Relaxed surfaces of PtAu3 (Pm-3m)

Miller indices refer to the conventional cell with roughly a = 4.1 Å. A slab's termination, or an adsorbate's site, needn't be the most stable one. Unless it was free, the lattice is the bulk crystal's, which may come from another functional.

A (111) slab (21 Au and 7 Pt atoms), relaxed in r2SCAN:
28
Lattice="5.7617 0 0 2.8809 4.9898 0 0 0 28.3333" pbc="T T F"
Au 4.329 2.499 7.07
Au 7.194 2.499 7.07
Au 5.762 4.981 7.07
Pt 0 0 7.193
Au 1.45 0.837 9.468
Au 4.312 0.837 9.468
Au 2.881 3.316 9.468
Pt 5.762 3.327 9.48
Pt 2.881 1.663 11.808
Au 5.762 1.663 11.817
Au 4.321 4.158 11.817
Au 7.202 4.158 11.817
Pt 0 0 14.167
Au 2.881 0 14.167
Au 1.44 2.495 14.167
Au 4.321 2.495 14.167
Au 1.44 0.832 16.516
Au 4.321 0.832 16.516
Au 2.881 3.326 16.516
Pt 5.762 3.327 16.525
Pt 2.881 1.663 18.854
Au 5.762 1.674 18.865
Au 4.331 4.153 18.865
Au 7.193 4.153 18.865
Pt 0 0 21.14
Au 2.881 0.009 21.263
Au 1.448 2.49 21.263
Au 4.314 2.49 21.263

A (221) slab (48 Au and 16 Pt atoms), relaxed in r2SCAN:
64
Lattice="5.7617 0 0 0 17.2852 0 0 0 25.0844" pbc="T T F"
Au 1.471 1.262 7.25
Au 4.291 1.262 7.25
Au 2.881 7.5 7.866
Au 0 16.251 7.889
Pt 0 7.469 7.963
Pt 2.881 16.281 8.028
Au 1.461 5.14 8.303
Au 4.301 5.14 8.303
Au 1.436 13.966 8.495
Au 4.325 13.966 8.495
Au 0 2.875 9.025
Au 2.881 11.651 9.043
Pt 2.881 2.858 9.093
Pt 0 11.691 9.195
Au 1.444 9.277 9.508
Au 4.318 9.277 9.508
Au 1.424 0.517 9.997
Au 4.338 0.517 9.997
Au 0 6.667 10.481
Pt 2.881 6.69 10.466
Pt 0 15.409 10.691
Au 2.881 15.39 10.678
Au 1.441 4.264 11.109
Au 4.321 4.264 11.109
Au 1.451 13.018 11.245
Au 4.311 13.018 11.245
Au 0 10.536 11.729
Pt 2.881 10.562 11.711
Au 2.881 1.946 11.974
Pt 0 1.961 11.97
Au 1.445 8.169 12.364
Au 4.317 8.169 12.364
Au 1.445 16.799 12.72
Au 4.317 16.799 12.72
Pt 0 5.721 13.114
Au 2.881 5.736 13.11
Au 0 14.431 13.356
Pt 2.881 14.406 13.373
Au 1.451 11.95 13.839
Au 4.311 11.95 13.839
Au 1.441 3.418 13.975
Au 4.321 3.418 13.975
Pt 0 9.558 14.394
Au 2.881 9.577 14.406
Au 0 1.015 14.603
Pt 2.881 0.992 14.619
Au 1.424 7.165 15.087
Au 4.338 7.165 15.087
Au 1.444 15.691 15.576
Au 4.318 15.691 15.576
Pt 0 13.276 15.889
Pt 2.881 4.824 15.992
Au 2.881 13.316 16.042
Au 0 4.808 16.06
Au 1.436 11.002 16.59
Au 4.325 11.002 16.59
Au 1.461 2.542 16.781
Au 4.301 2.542 16.781
Pt 0 0.213 17.122
Pt 2.881 8.686 17.057
Au 2.881 0.182 17.219
Au 0 8.716 17.195
Au 1.471 6.42 17.834
Au 4.291 6.42 17.834

A (110) slab (30 Au and 10 Pt atoms), relaxed in r2SCAN:
40
Lattice="5.7617 0 0 0 8.1483 0 0 0 28.6243" pbc="T T F"
Au 2.881 0 7.381
Pt 0 0 7.454
Au 1.457 2.125 8.47
Au 4.305 2.125 8.47
Au 1.457 6.024 8.47
Au 4.305 6.024 8.47
Au 0 4.074 9.846
Pt 2.881 4.074 9.875
Au 0 0 10.12
Pt 2.881 0 10.129
Au 1.439 2.093 11.414
Au 4.322 2.093 11.414
Au 1.439 6.055 11.414
Au 4.322 6.055 11.414
Pt 0 0 12.879
Au 2.881 0 12.888
Pt 0 4.074 12.865
Au 2.881 4.074 12.875
Au 1.44 2.037 14.312
Au 4.321 2.037 14.312
Au 1.44 6.111 14.312
Au 4.321 6.111 14.312
Au 0 0 15.749
Au 0 4.074 15.737
Pt 2.881 4.074 15.745
Pt 2.881 0 15.759
Au 1.441 1.981 17.211
Au 4.32 1.981 17.211
Au 1.441 6.167 17.211
Au 4.32 6.167 17.211
Pt 0 4.074 18.496
Au 2.881 4.074 18.504
Pt 0 0 18.749
Au 2.881 0 18.778
Au 1.424 1.95 20.154
Au 4.337 1.95 20.154
Au 1.424 6.199 20.154
Au 4.337 6.199 20.154
Au 0 4.074 21.244
Pt 2.881 4.074 21.17

A (211) slab (42 Au and 14 Pt atoms), relaxed in r2SCAN:
56
Lattice="5.7617 0 0 0 14.1133 0 0 0 25.8629" pbc="T T F"
Au 1.452 0.452 7.503
Au 4.31 0.452 7.503
Au 2.881 2.783 7.906
Au 2.881 9.547 7.995
Pt 0 2.723 8.119
Pt 0 9.692 8.113
Au 1.441 5.013 8.594
Au 4.321 5.013 8.594
Au 1.465 11.936 8.641
Au 4.297 11.936 8.641
Au 0 7.242 9.324
Pt 2.881 7.213 9.5
Au 0 14.073 9.832
Pt 2.881 14.098 9.839
Au 1.46 2.387 10.471
Au 4.302 2.387 10.471
Au 1.448 9.509 10.457
Au 4.313 9.509 10.457
Pt 0 4.753 11.105
Au 2.881 4.775 11.099
Pt 0 11.771 11.405
Au 2.881 11.773 11.357
Au 1.426 7.088 11.962
Au 4.335 7.088 11.962
Au 1.441 14.101 12.282
Au 4.321 14.101 12.282
Au 0 2.352 12.931
Pt 2.881 2.352 12.931
Au 0 9.409 12.931
Pt 2.881 9.409 12.931
Au 1.441 4.717 13.58
Au 4.321 4.717 13.58
Au 1.426 11.73 13.901
Au 4.335 11.73 13.901
Pt 0 7.047 14.458
Au 2.881 7.045 14.506
Au 2.881 14.043 14.764
Pt 0 14.064 14.758
Au 1.46 2.317 15.391
Au 4.302 2.317 15.391
Au 1.448 9.308 15.406
Au 4.313 9.308 15.406
Au 0 4.745 16.031
Pt 2.881 4.72 16.024
Pt 2.881 11.604 16.363
Au 0 11.576 16.539
Au 1.465 6.882 17.222
Au 4.297 6.882 17.222
Au 1.441 13.805 17.269
Au 4.321 13.805 17.269
Pt 0 1.981 17.744
Pt 0 9.126 17.75
Au 2.881 9.271 17.868
Au 2.881 1.921 17.957
Au 1.452 4.252 18.36
Au 4.31 4.252 18.36
